Relaxed structures: amorphous Bi58Nb42 oxide

A learned potential made each cell by melting and quenching, and DFT then relaxed it at 0 K.

A cell of the glass, with its volume free (Bi19Nb15O66), relaxed in r2SCAN+rVV10:
100
Lattice="11.7426 0 0 0 11.7426 0 0 0 11.7426" pbc="T T T"
Nb 1.987 0.407 0.069
O 8.858 6.752 0.194
O 3.787 11.498 0.404
O 10.735 9.145 0.512
Bi 6.699 8.249 0.559
Bi 8.73 11.558 0.616
O 9.672 1.972 0.707
Bi 7.757 3.012 0.721
Nb 3.276 9.523 0.983
O 6.693 10.521 0.959
O 2.269 7.909 1.268
O 9.447 4.517 1.397
O 6.913 5.462 1.467
O 1.607 1.456 1.572
Bi 11.194 3.217 1.553
O 1.644 10.682 1.733
Nb 8.766 6.249 2.248
O 8.596 8.182 2.317
O 7.808 0.789 2.394
O 3.996 5.369 2.391
O 5.777 7.535 2.521
O 10.705 11.187 2.548
Bi 5.682 11.683 2.47
O 4.227 9.844 2.564
Bi 2.202 6.463 2.826
Bi 10.627 8.964 2.796
Nb 0.71 0.087 2.982
Nb 5.763 5.445 2.977
O 10.464 6.48 3.015
O 11.489 1.814 3.227
O 5.867 3.632 3.621
O 11.335 4.313 3.719
O 7.876 5.669 3.795
O 6.736 10.457 3.878
Bi 1.599 3.024 4.082
O 3.062 7.828 4.209
Bi 5.273 8.555 4.302
O 0.801 10.215 4.28
Bi 8.287 0.146 4.441
O 1.898 0.819 4.353
O 0.578 7.435 4.391
O 9.493 9.922 4.51
O 6.209 1.105 4.734
Nb 11.294 5.836 4.813
O 5.529 6.188 4.78
O 3.6 2.843 5.223
Nb 5.445 2.701 5.301
Nb 1.717 8.93 5.261
O 1.273 5.152 5.494
O 9.92 7.384 5.643
O 7.191 8.131 5.612
Nb 8.806 8.914 5.933
O 0.855 2.598 6.027
Bi 7.221 5.858 6.102
O 3.105 9.806 6.211
O 6.573 3.753 6.395
O 10.769 5.142 6.566
O 7.978 10.657 6.608
Bi 2.374 1.17 6.714
O 0.826 8.595 6.842
O 5.146 1.681 7.119
Bi 5.507 11.087 7.058
Nb 0.626 4.187 7.281
O 5.747 6.497 7.536
O 9.393 8.999 7.81
O 0.867 0.231 7.945
Bi 10.957 7.323 7.976
O 2.317 3.082 8.069
O 9.391 0.688 8.348
O 11.228 3.218 8.31
O 6.061 9.283 8.358
O 1.071 5.652 8.473
Bi 2.399 9.725 8.502
O 6.819 0.168 8.567
Bi 6.476 2.597 8.596
Nb 8.618 10.755 8.6
O 4.005 11.16 8.63
O 4.87 4.077 8.876
Nb 5.353 7.649 8.894
O 3.446 7.863 9.035
O 9.395 6.23 9.152
Bi 11.276 1.215 9.258
Nb 3.465 3.136 9.615
O 10.514 10.495 9.577
O 0.296 8.153 9.826
O 4.973 1.857 10.087
O 7.959 10.317 10.264
O 2.291 1.583 10.43
O 6.223 7.078 10.381
Bi 1.564 6.243 10.482
Bi 5.674 11.48 10.508
O 8.402 3.943 10.628
O 2.739 4.353 10.762
Nb 9.524 5.464 10.793
Nb 11.658 9.781 10.855
O 1.963 10.054 10.965
O 11.413 5.286 11.082
O 7.324 1.114 11.331
O 0.139 11.725 11.389
O 4.628 8.932 11.635

A cell of the glass, with its volume free (Bi19Nb15O66), relaxed in r2SCAN+rVV10:
100
Lattice="11.8829 0 0 0 11.8829 0 0 0 11.8829" pbc="T T T"
Bi 5.684 0.925 0.061
O 10.855 10.668 0.102
O 4.334 4.719 0.228
O 10.286 1.191 0.541
O 1.123 5.277 0.598
Nb 9.167 11.351 0.581
O 8.299 9.519 0.82
O 1.614 11.356 0.813
Bi 4.695 9.15 0.906
Nb 11.4 6.227 1.006
Nb 0.28 0.817 1.125
Bi 8.742 2.988 1.114
O 7.763 0.815 1.462
O 1.047 2.446 1.464
Nb 5.483 4.024 1.57
O 10.16 7.798 1.584
O 10.255 4.976 1.74
Bi 0.726 9.332 1.732
O 5.565 11.264 1.666
O 5.337 2.164 1.849
O 7.31 4.653 1.871
O 2.748 8.728 1.921
Bi 2.873 6.477 2.087
O 0.647 7.131 2.288
O 5.039 7.26 2.265
O 9.242 10.94 2.523
Nb 8.995 8.832 2.596
O 11.691 0.182 2.829
O 4.444 4.413 2.978
O 7.878 7.375 3.013
Nb 6.906 11.592 2.982
O 8.723 2.972 3.429
O 7.127 9.794 3.447
Bi 8.648 5.181 3.59
Bi 6.006 7.713 4.091
O 10.064 9.218 4.11
O 5.644 0.291 4.207
Bi 4.332 2.081 4.345
O 6.592 5.594 4.312
O 2.648 6.363 4.281
O 8.28 0.425 4.406
Bi 10.324 11.415 4.417
O 6.247 2.856 4.917
Nb 8.364 2.246 5.368
O 10.156 2.007 5.783
O 8.184 4.121 5.856
Nb 6.172 4.601 5.875
Nb 3.017 5.608 5.881
O 4.304 3.989 6.003
O 4.935 6.385 6.019
O 3.588 1.187 6.158
O 1.828 4.155 6.152
O 7.619 7.339 6.288
Bi 6.693 11.232 6.527
Bi 11.482 3.778 6.603
O 7.427 1.363 6.748
O 5.45 8.985 6.969
O 2.342 6.806 7.125
O 8.655 10.551 7.249
Nb 6.102 7.314 7.438
O 0.652 2.218 7.668
Bi 2.88 2.389 7.67
O 6.403 5.139 7.669
Bi 9.286 8.158 7.702
O 10.159 3.552 8.312
O 0.1 5.409 8.356
O 6.53 11.147 8.721
O 9.322 6.255 8.765
O 7.371 8.026 8.778
O 11.698 8.392 8.805
O 2.92 0.575 9.001
O 4.801 7.257 8.993
O 8.75 1.258 9.084
Bi 1.476 6.825 9.054
Nb 8.694 11.356 9.085
Bi 4.956 9.696 9.273
O 10.604 11.243 9.275
Bi 11.145 1.78 9.408
Nb 10.419 5.037 9.631
Bi 7.204 3.74 9.694
O 3.096 5.114 9.69
O 9.358 9.207 9.858
O 1.24 10.508 10.003
Nb 11.551 9.613 10.22
O 11.739 3.651 10.514
O 6.356 5.56 10.487
Nb 4.492 6.024 10.526
Nb 2.533 0.061 10.734
O 9.004 4.166 10.69
Bi 7.969 7.936 10.932
O 6.158 9.06 10.926
O 0.894 1.218 10.976
O 10.901 6.288 11.025
O 8.078 11.439 10.965
O 3.894 10.612 11.111
Bi 1.785 3.465 11.51
O 3.556 1.443 11.576
O 3.819 7.403 11.555
O 6.704 2.962 11.673
O 0.366 8.487 11.656
